Relaxed structures: C2221 Y3TaO7(110) on P21/c LaVO4(001)

1 cell of Y3TaO7(110) on 1 of LaVO4(001), with [1-10] along [100]; the film is strained by +4.4% and −2.2% in the plane and −0.4% along its normal. The learned potential PET-MAD placed the film on the substrate, for up to three pairs of terminations. DFT then relaxed up to 6 Å on each side of the interface, with the rest of the substrate held and the rest of the film rigid, and the same atoms of each slab alone.

The interface (12 La, 90 O, 6 Ta, 12 V and 18 Y atoms), relaxed in r2SCAN+rVV10:
138
Lattice="6.707 0 0 0 7.2579 0 0 0 51.84" pbc="T T F"
O 3.799 4.621 6.73
O 3.355 1.456 7.323
O 1.444 6.176 7.401
V 2.485 4.872 7.766
O 1.301 3.582 7.953
La 5.758 4.83 8.141
O 5.638 7.222 8.181
La 1.194 1.166 8.49
V 4.459 1.186 8.525
O 5.48 2.527 8.921
O 3.42 5.187 9.184
O 3.435 0.877 9.866
O 1.069 6.583 10.145
O 0.88 2.116 10.725
O 5.733 4.795 10.672
V 6.675 6.089 11.32
La 3.283 6.136 11.414
O 5.528 0.034 11.736
O 3.135 3.654 11.655
La 5.341 2.502 11.813
V 1.964 2.448 11.998
O 1.052 5.652 12.54
O 2.899 1.128 12.564
O 0.87 2.857 13.224
O 5.294 4.401 13.444
O 5.112 1.606 14.128
O 3.265 6.13 14.104
V 4.216 4.827 14.686
La 0.826 4.766 14.847
O 0.661 7.24 14.99
O 3.056 3.611 15.068
La 2.89 1.137 15.21
V 6.207 1.198 15.371
O 5.312 5.235 15.929
O 0.452 2.501 15.953
O 5.13 0.772 16.613
O 2.847 6.486 16.833
O 2.665 2.023 17.517
O 0.817 4.757 17.493
V 1.769 6.06 18.075
La 5.086 6.121 18.236
O 4.921 3.647 18.379
O 0.608 0.018 18.457
La 0.443 2.492 18.6
V 3.76 2.431 18.761
O 4.712 1.128 19.343
O 2.865 5.652 19.319
O 2.682 2.857 20.003
O 0.4 4.401 20.223
O 0.217 1.606 20.907
O 5.077 6.13 20.883
V 6.017 4.814 21.462
La 2.63 4.761 21.617
O 2.448 7.242 21.723
O 4.854 3.589 21.815
La 4.7 1.122 22.011
V 1.295 1.183 22.144
O 0.395 5.143 22.734
O 2.233 2.49 22.766
O 0.17 0.694 23.311
O 4.542 6.286 23.422
O 4.597 2.002 24.48
O 2.431 4.812 24.479
V 3.531 6.111 24.752
O 2.48 0.169 24.97
La 0.228 6.14 25.068
La 1.964 2.533 25.38
O 6.491 3.7 25.835
V 5.291 2.366 25.942
O 0.015 1.139 26.025
O 4.622 5.914 26.055
O 3.955 3.347 26.629
O 4.669 1.054 27.366
O 1.346 6.153 27.365
O 1.547 2.523 27.828
Y 3.679 6.302 28.058
Y 0.149 0.795 28.246
Y 3.586 2.517 28.647
Y 0.551 4.401 28.571
O 5.768 6.183 29.131
O 5.743 2.767 29.18
O 2.818 4.687 29.384
O 2.878 0.465 29.513
O 0.637 4.253 30.902
O 0.643 1.122 30.999
O 3.171 2.639 30.979
Ta 2.545 0.831 31.375
Y 5.739 2.706 31.372
Ta 2.623 4.476 31.386
Y 6.124 6.301 31.37
O 4.562 0.637 31.839
O 4.521 4.735 31.79
O 1.964 6.271 31.809
O 2.227 4.136 33.233
O 2.447 1.01 33.348
O 6.019 2.622 33.64
O 6.125 6.288 33.568
Y 4.68 0.834 34.196
Y 1.587 6.204 34.178
Y 1.42 2.576 34.612
Y 5.033 4.463 34.591
O 3.589 2.66 35.221
O 3.695 6.251 35.15
O 0.562 4.64 35.442
O 0.777 0.507 35.556
O 5.122 4.272 36.928
O 1.021 2.642 36.996
O 5.188 1.121 37.062
Ta 0.384 0.835 37.404
Y 3.545 2.692 37.41
Ta 0.425 4.465 37.43
Y 3.972 6.321 37.425
O 2.329 4.75 37.778
O 6.497 6.271 37.84
O 2.398 0.644 37.907
O 0.032 4.136 39.279
O 0.251 1.01 39.394
O 3.929 6.288 39.614
O 3.831 2.623 39.679
Y 2.501 0.833 40.202
Y 6.089 6.151 40.259
Y 5.94 2.613 40.667
Y 2.941 4.475 40.729
O 1.464 2.616 41.329
O 1.535 6.315 41.301
O 5.094 0.493 41.549
O 5.082 4.619 41.482
O 5.688 2.61 42.927
O 2.922 4.362 42.998
Ta 4.996 0.786 43.361
Y 1.368 2.718 43.447
O 3.073 1.173 43.473
Y 1.8 6.312 43.486
Ta 4.981 4.409 43.67
O 0.167 0.577 43.925
O 0.227 4.742 43.874
O 4.474 6.295 44.022
O 4.497 3.51 45.106

The strained slab of C2221 Y3TaO7(110) alone (42 O, 6 Ta and 18 Y atoms), relaxed in r2SCAN+rVV10:
66
Lattice="6.707 0 0 0 7.2579 0 0 0 32" pbc="T T F"
O 4.662 0.867 7.147
O 1.42 6.336 7.39
O 1.451 2.547 7.621
Y 3.601 6.357 7.866
Y 0.036 0.821 7.986
Y 3.521 2.379 8.319
Y 0.611 4.461 8.401
O 5.617 2.846 8.899
O 5.743 6.157 8.917
O 2.85 4.629 9.132
O 2.999 0.459 9.349
O 0.631 1.126 10.692
O 3.155 2.636 10.714
O 0.637 4.246 10.671
Y 5.695 2.715 11.1
Ta 2.628 4.474 11.143
Y 6.098 6.313 11.126
Ta 2.519 0.853 11.163
O 4.561 0.661 11.633
O 4.515 4.73 11.57
O 1.96 6.275 11.553
O 2.223 4.141 12.993
O 2.442 1.014 13.108
O 6.12 6.293 13.328
O 6.015 2.627 13.399
Y 1.582 6.209 13.938
Y 4.675 0.838 13.955
Y 1.416 2.581 14.371
Y 5.028 4.468 14.351
O 3.69 6.256 14.91
O 3.584 2.664 14.981
O 0.557 4.644 15.202
O 0.773 0.512 15.315
O 5.117 4.277 16.688
O 5.183 1.125 16.821
O 1.016 2.646 16.756
Ta 0.379 0.84 17.164
Y 3.541 2.696 17.17
Ta 0.421 4.469 17.189
Y 3.967 6.325 17.185
O 2.324 4.754 17.538
O 6.492 6.276 17.6
O 2.393 0.649 17.667
O 0.028 4.141 19.038
O 0.247 1.014 19.153
O 3.826 2.627 19.439
O 3.925 6.293 19.373
Y 2.497 0.838 19.961
Y 6.084 6.156 20.019
Y 5.936 2.617 20.427
Y 2.937 4.479 20.489
O 1.459 2.62 21.088
O 1.53 6.32 21.061
O 5.077 4.623 21.242
O 5.09 0.497 21.309
O 5.683 2.615 22.687
O 2.917 4.366 22.758
Ta 4.992 0.79 23.121
O 3.068 1.177 23.233
Y 1.363 2.723 23.207
Y 1.796 6.317 23.246
Ta 4.977 4.414 23.43
O 0.222 4.746 23.634
O 0.163 0.582 23.685
O 4.469 6.3 23.782
O 4.492 3.514 24.866

The interface (12 La, 90 O, 6 Ta, 12 V and 18 Y atoms), relaxed in r2SCAN+rVV10:
138
Lattice="6.707 0 0 0 7.2579 0 0 0 51.2" pbc="T T F"
O 3.799 4.621 6.601
O 3.355 1.456 7.193
O 1.444 6.176 7.271
V 2.485 4.872 7.637
O 1.301 3.582 7.824
La 5.758 4.83 8.012
O 5.638 7.222 8.051
La 1.194 1.166 8.361
V 4.459 1.186 8.395
O 5.48 2.527 8.792
O 3.42 5.187 9.055
O 3.435 0.877 9.736
O 1.069 6.583 10.015
O 5.733 4.795 10.542
O 0.88 2.116 10.596
V 6.675 6.089 11.191
La 3.283 6.136 11.285
O 3.135 3.654 11.525
O 5.528 0.034 11.606
La 5.341 2.502 11.683
V 1.964 2.448 11.869
O 2.899 1.128 12.434
O 1.052 5.652 12.411
O 0.87 2.857 13.095
O 5.294 4.401 13.314
O 5.112 1.606 13.999
O 3.265 6.13 13.975
V 4.216 4.827 14.556
La 0.826 4.766 14.717
O 3.056 3.611 14.938
O 0.661 7.24 14.86
La 2.89 1.137 15.081
V 6.207 1.198 15.242
O 0.452 2.501 15.824
O 5.312 5.235 15.8
O 5.13 0.772 16.484
O 2.847 6.486 16.704
O 2.665 2.023 17.388
O 0.817 4.757 17.364
V 1.769 6.06 17.946
La 5.086 6.121 18.107
O 4.921 3.647 18.25
O 0.608 0.018 18.328
La 0.443 2.492 18.47
V 3.76 2.431 18.631
O 4.712 1.128 19.213
O 2.865 5.652 19.189
O 2.682 2.857 19.873
O 0.4 4.401 20.093
O 0.217 1.606 20.777
O 5.077 6.13 20.753
V 6.029 4.818 21.327
La 2.653 4.785 21.5
O 2.405 0.006 21.628
O 4.873 3.596 21.719
La 4.649 1.105 21.864
V 1.249 1.21 22.057
O 0.441 5.224 22.541
O 2.194 2.518 22.663
O 0.048 0.749 23.18
O 4.408 6.184 23.439
O 4.473 1.715 24.263
O 2.382 4.769 24.648
O 2.149 0.14 24.752
O 6.632 3.541 24.775
La 6.657 6.12 24.799
V 3.337 6.172 24.78
V 5.572 2.383 25.388
La 2.206 2.457 25.364
O 6.65 1.24 26.16
O 4.296 6.266 26.176
O 4.404 3.147 26.374
O 0.294 5.835 26.993
O 2.432 1.515 27.709
O 0.148 3.086 28.046
O 2.522 4.493 28.287
Ta 0.591 1.217 28.459
Ta 0.641 4.882 28.533
Y 3.74 6.575 28.45
Y 4.189 3.013 28.568
O 5.365 0.941 28.712
O 5.274 4.979 29.039
O 1.41 6.758 29.053
O 0.908 1.659 30.255
O 0.694 4.795 30.538
O 3.805 6.726 30.667
O 3.862 3.079 30.791
Y 5.212 4.918 31.331
Y 1.605 6.808 31.304
Y 1.733 3.187 31.726
Y 4.825 1.265 31.765
O 6.189 6.769 32.3
O 6.299 3.058 32.355
O 2.587 1.107 32.576
O 2.372 5.24 32.69
O 4.734 1.475 34.062
O 2.128 3.106 34.13
O 4.668 4.627 34.195
Y 6.311 3.055 34.544
Ta 2.765 4.912 34.538
Ta 2.724 1.282 34.563
Y 5.884 6.685 34.559
O 0.82 0.998 34.912
O 0.751 5.103 35.041
O 3.359 6.734 34.974
O 3.117 1.611 36.413
O 2.898 4.737 36.528
O 5.927 6.717 36.748
O 6.032 3.125 36.819
Y 0.664 4.914 37.375
Y 3.758 6.801 37.357
Y 0.312 1.284 37.771
Y 3.924 3.171 37.791
O 1.65 6.754 38.33
O 1.755 3.088 38.401
O 4.782 1.107 38.621
O 4.567 5.24 38.735
O 0.196 1.464 40.087
O 4.304 3.103 40.169
O 0.151 4.653 40.156
Ta 4.856 1.263 40.57
Y 1.729 3.068 40.609
Ta 4.972 4.905 40.587
Y 1.334 6.669 40.637
O 2.973 0.998 41.02
O 5.514 6.744 41.013
O 2.98 5.133 41.059
O 5.327 1.656 42.386
O 5.192 4.748 42.598
O 1.387 3.218 42.822
O 1.261 6.541 42.838
Y 2.958 4.918 43.339
Y 5.868 6.999 43.418
Y 2.382 1.307 43.771
Y 5.938 3.019 43.87
O 3.797 6.829 44.133
O 3.768 3.049 44.367
O 0.298 1.256 44.597

The strained slab of C2221 Y3TaO7(110) alone (42 O, 6 Ta and 18 Y atoms), relaxed in r2SCAN+rVV10:
66
Lattice="6.707 0 0 0 7.2579 0 0 0 30.24" pbc="T T F"
O 0.028 6.719 6.578
O 2.414 1.565 7.088
O 0.129 3.141 7.084
O 2.434 4.712 7.078
Ta 0.564 1.195 7.606
Y 4.057 3.104 7.599
Ta 0.595 5.071 7.562
Y 3.732 6.76 7.688
O 5.203 1.203 7.967
O 5.197 5.032 8.041
O 1.562 6.768 8.323
O 0.684 1.552 9.475
O 0.676 4.743 9.474
O 3.793 3.143 9.778
O 3.863 6.726 9.81
Y 5.192 4.923 10.376
Y 1.589 6.807 10.465
Y 4.938 1.298 10.698
Y 1.71 3.151 10.769
O 6.282 3.131 11.404
O 6.194 6.737 11.359
O 2.597 1.106 11.623
O 2.382 5.239 11.737
O 4.745 1.474 13.11
O 2.138 3.104 13.177
O 4.678 4.625 13.243
Ta 2.734 1.281 13.611
Y 6.321 3.054 13.592
Ta 2.776 4.91 13.586
Y 5.895 6.683 13.607
O 0.831 0.996 13.959
O 3.369 6.732 14.021
O 0.761 5.102 14.088
O 3.127 1.61 15.46
O 2.908 4.736 15.575
O 5.937 6.716 15.795
O 6.042 3.124 15.867
Y 0.675 4.912 16.422
Y 3.768 6.8 16.405
Y 0.322 1.283 16.818
Y 3.934 3.17 16.839
O 1.766 3.086 17.448
O 1.66 6.753 17.377
O 4.793 1.106 17.669
O 4.577 5.239 17.783
O 0.206 1.462 19.134
O 4.314 3.102 19.217
O 0.162 4.651 19.203
Ta 4.866 1.261 19.618
Ta 4.982 4.904 19.634
Y 1.739 3.067 19.657
Y 1.345 6.667 19.684
O 2.983 0.997 20.067
O 2.99 5.131 20.107
O 5.524 6.743 20.061
O 5.337 1.654 21.434
O 5.203 4.747 21.645
O 1.398 3.216 21.87
O 1.271 6.54 21.885
Y 2.969 4.917 22.387
Y 5.879 6.997 22.466
Y 2.392 1.306 22.819
Y 5.948 3.018 22.918
O 3.808 6.828 23.18
O 3.778 3.047 23.415
O 0.308 1.255 23.645
